Relaxed structures: PbTiO3/SrSnO3 on PrScO3(001)

Each layer is strained to the substrate's lattice, and an alloy is one ordered cell. In a superlattice, the layers' middles were held while the interfaces relaxed.

A superlattice of the two layers (O72Pb11Sn13Sr13Ti11), relaxed in r2SCAN:
120
Lattice="5.708 0 0 0 5.708 0 0 0 47.5394" pbc="T T T"
O 4.234 1.31 0.066
O 4.384 4.232 0.08
O 2.659 2.702 1.946
Pb 5.688 3.175 1.909
O 0.176 5.618 1.901
Pb 2.895 0.234 1.952
O 4.278 1.335 3.736
O 4.273 4.196 3.715
Ti 0.013 0.189 3.826
Ti 2.85 3.027 3.858
O 1.431 1.343 3.988
O 1.431 4.201 3.966
Pb 2.843 0.214 5.8
O 3.017 2.767 5.777
Pb 0.021 3.084 5.792
O 5.546 5.605 5.777
O 1.427 1.427 7.571
O 1.427 4.281 7.571
Ti 0 0 7.707
Ti 2.854 2.854 7.707
O 4.281 1.427 7.842
O 4.281 4.281 7.842
O 0.167 0 9.633
Pb 2.895 0 9.633
O 2.687 2.854 9.633
Pb 5.667 2.854 9.633
O 4.281 1.427 11.425
O 4.281 4.281 11.425
Ti 0 0 11.56
Ti 2.854 2.854 11.56
O 1.427 1.427 11.695
O 1.427 4.281 11.695
Pb 2.813 0 13.487
O 5.541 0 13.487
Pb 0.041 2.854 13.487
O 3.021 2.854 13.487
O 1.334 1.439 15.323
O 1.357 4.301 15.3
Ti 3.027 2.853 15.428
Ti 0.143 5.688 15.406
O 4.204 1.444 15.511
O 4.216 4.284 15.512
Pb 0.268 2.747 17.339
Pb 3.158 5.68 17.34
O 5.677 0.035 17.352
O 2.633 2.882 17.352
O 4.187 1.448 19.178
O 4.195 4.318 19.203
Ti 3.043 2.866 19.281
Ti 0.136 5.679 19.31
O 1.327 1.442 19.395
O 1.375 4.34 19.415
Sr 2.92 0.041 21.158
O 5.458 0.054 21.202
Pb 0.204 2.789 21.17
O 2.931 2.814 21.196
O 1.218 1.63 23.045
O 1.667 4.506 23.013
Sn 0.013 5.677 23.242
Sn 2.868 2.845 23.252
O 4.075 1.208 23.463
O 4.466 4.091 23.513
O 0.359 0.065 25.267
Sr 5.688 2.695 25.262
O 2.497 2.913 25.269
Sr 2.882 5.557 25.256
O 4.09 1.23 27.006
O 4.48 4.082 27.008
Sn 2.859 2.85 27.289
Sn 0 5.703 27.288
O 1.236 1.614 27.564
O 1.623 4.469 27.564
Sr 2.825 0.15 29.305
O 3.235 2.777 29.308
Sr 0.031 3.004 29.305
O 5.33 5.631 29.307
O 1.234 1.618 31.043
O 1.62 4.472 31.043
Sn 0 0 31.327
Sn 2.854 2.854 31.327
O 4.088 1.236 31.61
O 4.474 4.09 31.61
O 0.378 0.074 33.353
Sr 5.677 2.702 33.353
O 2.476 2.928 33.353
Sr 2.885 5.556 33.353
O 4.088 1.236 35.097
O 4.474 4.09 35.097
Sn 0 0 35.38
Sn 2.854 2.854 35.38
O 1.234 1.618 35.663
O 1.62 4.472 35.663
Sr 2.823 0.152 37.406
O 3.232 2.78 37.406
Sr 0.031 3.006 37.406
O 5.33 5.634 37.406
O 1.232 1.617 39.147
O 1.618 4.471 39.145
Sn 2.853 2.853 39.425
Sn 5.706 5.707 39.429
O 4.085 1.235 39.713
O 4.472 4.088 39.712
O 2.477 2.929 41.447
O 0.369 0.069 41.45
Sr 5.673 2.701 41.46
Sr 2.88 5.553 41.455
O 4.07 1.216 43.214
O 4.478 4.078 43.227
Sn 2.839 2.844 43.463
Sn 0.003 5.705 43.475
O 1.206 1.634 43.736
O 1.627 4.483 43.746
Sr 2.847 0.091 45.535
O 3.185 2.792 45.47
Sr 0.007 2.983 45.53
O 5.41 5.672 45.521
O 1.34 1.434 47.243
O 1.428 4.351 47.252
Ti 5.704 0.083 47.428
Sn 2.847 2.897 47.469
